Relaxed structures: SnSe2 on WSSe

In the stack, the two sheets are strained by up to about 3% to share a cell.

The stack (S4Se10Sn3W4), relaxed in r2SCAN+rVV10:
21
Lattice="6.5458 0 0 -3.2729 5.6689 0 0 0 23.913" pbc="T T F"
S 0 1.889 7.011
S 3.273 1.89 7.012
S -1.637 4.724 7.012
S 1.636 4.724 7.011
W 3.271 0.001 8.53
W -1.636 2.833 8.529
W 1.638 2.835 8.529
W 3.273 5.668 8.528
Se 0.004 1.889 10.214
Se 3.274 1.89 10.223
Se -1.638 4.721 10.221
Se 1.633 4.727 10.218
Se 2.495 0.172 13.74
Se -0.785 2.061 13.745
Se 2.496 3.947 13.742
Sn 0.31 0.169 15.336
Sn 3.583 2.06 15.335
Sn 0.309 3.95 15.336
Se 4.674 0.169 16.924
Se 1.4 2.059 16.923
Se -1.872 3.951 16.925
